Orthorhombic CsCuCdTe2 from first principles

This crystal was derived from CsCuCdSe2 (Cmme; itself a constructed crystal) by replacing Se by Te.

We optimised the atoms and lattice with plane-wave r2SCAN in our DFT code, keeping the symmetry. We then ran the hybrid HSE06 (our DFT code) on the result. For comparison we relaxed it with PBEsol (our DFT code).

Computing times, on virtual CPUs of a shared AMD EPYC server
Method | k-points | One run
r2SCAN (our DFT code) | 4×4×4 | 1.7 min on 1 CPU
PBEsol (our DFT code) | 4×4×4 | 49 s on 1 CPU
TPSS (VASP) | 4×4×4 | not given
PBE0 (VASP) | 3×3×2 | not given
HSE06 (our DFT code) | 3×3×2 | 57 s on 2 CPUs
One run is the wall time to compute the 10-atom cell from scratch, at fixed geometry with those k-points, plus any analysis of its bands, orbitals and charges, which differs between methods.

A machine-learned potential finds that this structure, once disturbed, distorts and gains at least 8 meV per atom. Spin-orbit coupling is left out of the properties listed below, though the crystal holds Te.

The crystal is orthorhombic (Cmme). Its primitive cell in fractional coordinates:
a, b, c = 8.473, 8.473, 6.668 Å; α, β, γ = 90°, 90°, 131.49°
Cu 0 0 0
Cu 0.5 0.5 0
Te 0.8912 0.1088 0.7357
Te 0.1088 0.8912 0.2643
Te 0.6088 0.3912 0.7357
Te 0.3912 0.6088 0.2643
Cd 0.25 0.25 0.5
Cd 0.75 0.75 0.5
Cs 0.75 0.25 0.2425
Cs 0.25 0.75 0.7575

Cd has 4 Te at 2.89 Å.

At 0 K, r2SCAN finds it unstable, with imaginary vibration at the zone centre (down to 41i cm⁻¹).

Property | Method and value
Band gap (eV) | r2SCAN gives 2.11, HSE06 gives 2.74, PBEsol gives 1.72
Formation energy (eV/atom) | r2SCAN gives −0.652, PBEsol gives −0.468
Volume per atom (Å³) | r2SCAN gives 35.86, PBEsol gives 33.72
Mean static permittivity | r2SCAN gives 10.1, PBEsol gives 11.6
Bulk modulus (GPa) | PBEsol gives 17
Harmonic-mean electron mass (m_e) | r2SCAN gives 0.458

In r2SCAN the gap is indirect; the valence edge is mainly Te p and Cu d. LDA in the program GPAW disagrees on the harmonic-mean electron mass, giving 0.207 m_e.